Relaxed structures: Pm-3m VTc(110) on Pcca BiGaO3(001)

6 cells of VTc(110) on 3 of BiGaO3(001), with [1-11] along [100]; the film is strained by +4.9% and +4.1% in the plane and −3.3% along its normal. The learned potential PET-MAD placed the film on the substrate, for up to three pairs of terminations. DFT then relaxed up to 6 Å on each side of the interface, with the rest of the substrate held and the rest of the film rigid, and the same atoms of each slab alone.

The interface (24 Bi, 24 Ga, 72 O, 36 Tc and 36 V atoms), relaxed in r2SCAN+rVV10:
192
Lattice="0 5.4134 0 -15.4294 0 0 0 0 44.8" pbc="T T F"
O -12.032 3.028 6.933
O -6.889 3.028 6.933
O -1.746 3.028 6.933
Bi -10.56 4.145 7.944
Bi -5.417 4.145 7.944
Bi -0.274 4.145 7.944
Ga -12.72 2.04 8.274
Ga -7.577 2.04 8.274
Ga -2.434 2.04 8.274
O -14.514 2.176 8.591
O -9.371 2.176 8.591
O -4.228 2.176 8.591
O -11.798 0.543 8.863
O -6.655 0.543 8.863
O -1.512 0.543 8.863
O -11.81 3.261 9.559
O -6.667 3.261 9.559
O -1.524 3.261 9.559
O -14.548 4.848 10.054
O -9.405 4.848 10.054
O -4.262 4.848 10.054
Bi -10.368 1.34 10.361
Bi -5.225 1.34 10.361
Bi -0.081 1.34 10.361
Ga -12.977 4.161 10.704
Ga -7.834 4.161 10.704
Ga -2.691 4.161 10.704
O -13.55 2.678 11.718
O -8.406 2.678 11.718
O -3.263 2.678 11.718
O -12.117 5.403 11.777
O -6.973 5.403 11.777
O -1.83 5.403 11.777
Ga -12.858 1.353 12.83
Ga -7.715 1.353 12.83
Ga -2.572 1.353 12.83
Bi -10.286 4.06 13.095
Bi -5.143 4.06 13.095
Bi 0 4.06 13.095
O -14.242 0.512 13.716
O -9.099 0.512 13.716
O -3.956 0.512 13.716
O -11.473 2.194 13.716
O -6.33 2.194 13.716
O -1.187 2.194 13.716
O -14.242 3.219 14.724
O -9.099 3.219 14.724
O -3.956 3.219 14.724
O -11.473 4.901 14.724
O -6.33 4.901 14.724
O -1.187 4.901 14.724
Bi -10.286 1.353 15.345
Bi -5.143 1.353 15.345
Bi 0 1.353 15.345
Ga -12.858 4.06 15.61
Ga -7.715 4.06 15.61
Ga -2.572 4.06 15.61
O -13.576 0 16.69
O -8.432 0 16.69
O -3.289 0 16.69
O -12.14 2.707 16.69
O -6.997 2.707 16.69
O -1.854 2.707 16.69
Ga -12.858 1.353 17.769
Ga -7.715 1.353 17.769
Ga -2.572 1.353 17.769
Bi -10.286 4.06 18.034
Bi -5.143 4.06 18.034
Bi 0 4.06 18.034
O -11.473 0.512 18.655
O -6.33 0.512 18.655
O -1.187 0.512 18.655
O -14.242 2.194 18.655
O -9.099 2.194 18.655
O -3.956 2.194 18.655
O -11.473 3.219 19.663
O -6.33 3.219 19.663
O -1.187 3.219 19.663
O -14.242 4.901 19.663
O -9.099 4.901 19.663
O -3.956 4.901 19.663
Bi -10.286 1.353 20.284
Bi -5.143 1.353 20.284
Bi 0 1.353 20.284
Ga -12.858 4.06 20.549
Ga -7.715 4.06 20.549
Ga -2.572 4.06 20.549
O -1.814 0.041 21.599
O -8.37 2.645 21.588
O -12.133 5.407 21.61
O -13.541 2.73 21.662
O -3.201 2.733 21.675
O -6.911 5.316 21.729
Ga -13.04 1.215 22.64
Ga -7.869 1.229 22.749
Ga -2.704 1.257 22.734
Bi -0.201 3.996 22.928
O -9.507 0.418 23.02
Bi -10.447 3.848 22.958
O -4.385 0.619 23.079
Bi -5.401 4.198 23.068
O -14.673 0.52 23.192
O -12.039 2.003 23.978
O -6.991 2.333 23.956
O -1.806 2.286 24.108
O -1.61 4.968 24.266
O -11.914 4.649 24.384
O -6.773 5.056 24.477
O -14.591 3.199 24.734
O -9.467 3.36 24.792
Bi -10.585 0.833 25.217
Bi -0.26 1.178 25.208
Ga -12.788 3.222 25.307
Bi -5.492 1.4 25.429
Ga -7.706 3.583 25.352
Ga -2.292 3.718 25.499
O -4.209 3.841 25.538
O -2.5 1.091 26.644
O -13.123 5.411 26.732
O -8.577 0.904 26.791
V -4.545 3.994 27.355
Tc -12.08 1.571 27.696
Tc -6.773 3.211 27.748
V -14.597 0.366 27.836
V -7.004 0.432 27.776
V -1.739 2.25 27.845
V -9.531 2.311 27.811
V -12.059 4.126 27.768
Tc -1.747 4.881 27.823
Tc -4.311 1.126 27.906
Tc -14.764 3.053 27.876
Tc -9.562 4.866 27.875
V -10.758 0.43 29.806
V -3.097 0.354 29.805
Tc -8.203 1.378 29.816
V -5.585 2.226 29.798
V -13.371 2.264 29.777
Tc -10.805 3.138 29.84
Tc -3.076 3.114 29.783
V -8.208 4.035 29.804
V -0.467 4.026 29.83
Tc -5.678 4.924 29.835
Tc -13.345 4.988 29.819
Tc -0.512 1.304 29.86
V -1.794 2.223 31.834
V -4.358 4.033 31.848
Tc -9.487 4.95 31.845
V -14.64 0.443 31.881
V -6.899 0.412 31.851
Tc -12.07 1.329 31.866
Tc -4.355 1.328 31.858
V -9.496 2.24 31.874
Tc -14.626 3.148 31.857
Tc -6.927 3.119 31.863
V -12.055 4.027 31.877
Tc -1.793 4.925 31.877
V -10.778 0.424 33.891
V -3.063 0.424 33.891
Tc -8.206 1.325 33.895
Tc -0.491 1.325 33.895
V -13.349 2.229 33.891
V -5.635 2.229 33.891
Tc -10.777 3.13 33.895
Tc -3.062 3.13 33.895
V -8.206 4.033 33.891
V -0.492 4.033 33.891
Tc -13.349 4.934 33.895
Tc -5.634 4.934 33.895
Tc -12.062 1.326 35.941
Tc -4.347 1.326 35.941
Tc -14.633 3.13 35.941
Tc -6.919 3.13 35.941
Tc -9.49 4.935 35.941
Tc -1.776 4.935 35.941
V -14.632 0.424 35.989
V -6.917 0.424 35.989
V -9.489 2.228 35.989
V -1.774 2.228 35.989
V -12.06 4.032 35.989
V -4.346 4.032 35.989
V -10.772 0.423 37.886
V -3.058 0.423 37.886
Tc -8.201 1.329 37.888
Tc -0.487 1.329 37.888
V -13.344 2.227 37.886
V -5.629 2.227 37.886
Tc -10.773 3.133 37.888
Tc -3.058 3.133 37.888
V -8.201 4.032 37.886
V -0.486 4.032 37.886
Tc -13.344 4.938 37.888
Tc -5.63 4.938 37.888

The strained slab of Pm-3m VTc(110) alone (36 Tc and 36 V atoms), relaxed in r2SCAN+rVV10:
72
Lattice="0 5.4134 0 -15.4294 0 0 0 0 23.04" pbc="T T F"
V -14.556 0.195 6.515
V -6.842 0.195 6.515
Tc -11.985 1.1 6.5
Tc -4.27 1.1 6.5
V -9.413 2 6.515
V -1.698 2 6.515
Tc -14.556 2.905 6.5
Tc -6.841 2.905 6.5
V -11.985 3.804 6.515
V -4.27 3.804 6.515
Tc -9.413 4.709 6.5
Tc -1.698 4.709 6.5
V -10.7 0.197 8.401
V -2.985 0.197 8.401
Tc -8.128 1.099 8.431
Tc -0.413 1.099 8.431
V -13.271 2.002 8.401
V -5.556 2.002 8.401
Tc -10.699 2.904 8.431
Tc -2.985 2.904 8.431
V -8.128 3.806 8.401
V -0.413 3.806 8.401
Tc -13.271 4.708 8.431
Tc -5.556 4.708 8.431
V -14.557 0.196 10.499
V -6.842 0.196 10.499
Tc -11.986 1.099 10.481
Tc -4.271 1.099 10.481
V -9.414 2.001 10.499
V -1.699 2.001 10.499
Tc -14.558 2.904 10.481
Tc -6.843 2.904 10.481
V -11.985 3.805 10.499
V -4.271 3.805 10.499
Tc -9.414 4.708 10.481
Tc -1.7 4.708 10.481
V -10.701 0.198 12.524
V -2.986 0.198 12.524
Tc -8.129 1.099 12.528
Tc -0.414 1.099 12.528
V -13.273 2.002 12.524
V -5.558 2.002 12.524
Tc -10.7 2.903 12.528
Tc -2.985 2.903 12.528
V -8.129 3.807 12.524
V -0.415 3.807 12.524
Tc -13.272 4.707 12.528
Tc -5.557 4.707 12.528
V -14.555 0.197 14.622
V -6.84 0.197 14.622
Tc -11.985 1.099 14.574
Tc -4.27 1.099 14.574
V -9.412 2.001 14.622
V -1.697 2.001 14.622
Tc -14.556 2.904 14.574
Tc -6.842 2.904 14.574
V -11.983 3.806 14.622
V -4.269 3.806 14.622
Tc -9.413 4.708 14.574
Tc -1.699 4.708 14.574
V -10.695 0.196 16.519
V -2.981 0.196 16.519
Tc -8.124 1.102 16.521
Tc -0.41 1.102 16.521
V -13.267 2 16.519
V -5.552 2 16.519
Tc -10.696 2.906 16.521
Tc -2.981 2.906 16.521
V -8.124 3.805 16.519
V -0.409 3.805 16.519
Tc -13.268 4.711 16.521
Tc -5.553 4.711 16.521
